Relaxed structures: Fm-3m BaTe(100) on Fd-3m Si(100)

5 cells of BaTe(100) on 8 of Si(100), with [031] along [001]; the film is strained by −2.1% and −2.1% in the plane and +0.7% along its normal. The learned potential PET-MAD placed the film on the substrate, for up to three pairs of terminations. DFT then relaxed up to 6 Å on each side of the interface, with the rest of the substrate held and the rest of the film rigid, and the same atoms of each slab alone.

The strained slab of Fm-3m BaTe(100) alone (30 Ba and 30 Te atoms), relaxed in r2SCAN+rVV10:
60
Lattice="7.6806 7.6806 0 -7.6806 7.6806 0 0 0 30.72" pbc="T T F"
Te 0.117 2.448 6.555
Ba 3.189 3.981 6.639
Ba -1.42 5.517 6.639
Ba -6.028 7.053 6.639
Te 1.653 7.056 6.555
Te -2.956 8.593 6.555
Ba 4.725 8.589 6.639
Ba 0.117 10.126 6.639
Te 3.189 11.665 6.555
Te -1.419 13.201 6.555
Ba 0.112 2.446 10.056
Te 3.184 3.985 10.077
Te -1.424 5.522 10.077
Te -6.032 7.058 10.077
Ba 1.648 7.054 10.056
Ba -2.96 8.591 10.056
Te 4.721 8.594 10.077
Te 0.112 10.13 10.077
Ba 3.184 11.663 10.056
Ba -1.424 13.199 10.056
Te 0.108 2.445 13.592
Ba 3.181 3.981 13.592
Ba -1.428 5.517 13.592
Ba -6.036 7.053 13.592
Te 1.644 7.053 13.592
Te -2.964 8.589 13.592
Ba 4.717 8.589 13.592
Ba 0.108 10.126 13.592
Te 3.181 11.662 13.592
Te -1.428 13.198 13.592
Ba 0.108 2.445 17.127
Te 3.181 3.981 17.127
Te -1.428 5.517 17.127
Te -6.036 7.053 17.127
Ba 1.644 7.053 17.127
Ba -2.964 8.589 17.127
Te 4.717 8.589 17.127
Te 0.108 10.126 17.127
Ba 3.181 11.662 17.127
Ba -1.428 13.198 17.127
Te 0.115 2.451 20.642
Te 1.651 7.059 20.642
Te -2.958 8.595 20.642
Te 3.187 11.668 20.642
Te -1.421 13.204 20.642
Ba 3.187 3.984 20.663
Ba -1.422 5.52 20.663
Ba -6.03 7.056 20.663
Ba 4.723 8.592 20.663
Ba 0.115 10.128 20.663
Ba 0.117 2.445 24.081
Ba 1.653 7.053 24.081
Ba -2.955 8.59 24.081
Ba 3.189 11.662 24.081
Ba -1.419 13.198 24.081
Te 3.189 3.985 24.165
Te -1.419 5.521 24.165
Te -6.028 7.057 24.165
Te 4.725 8.593 24.165
Te 0.117 10.129 24.165
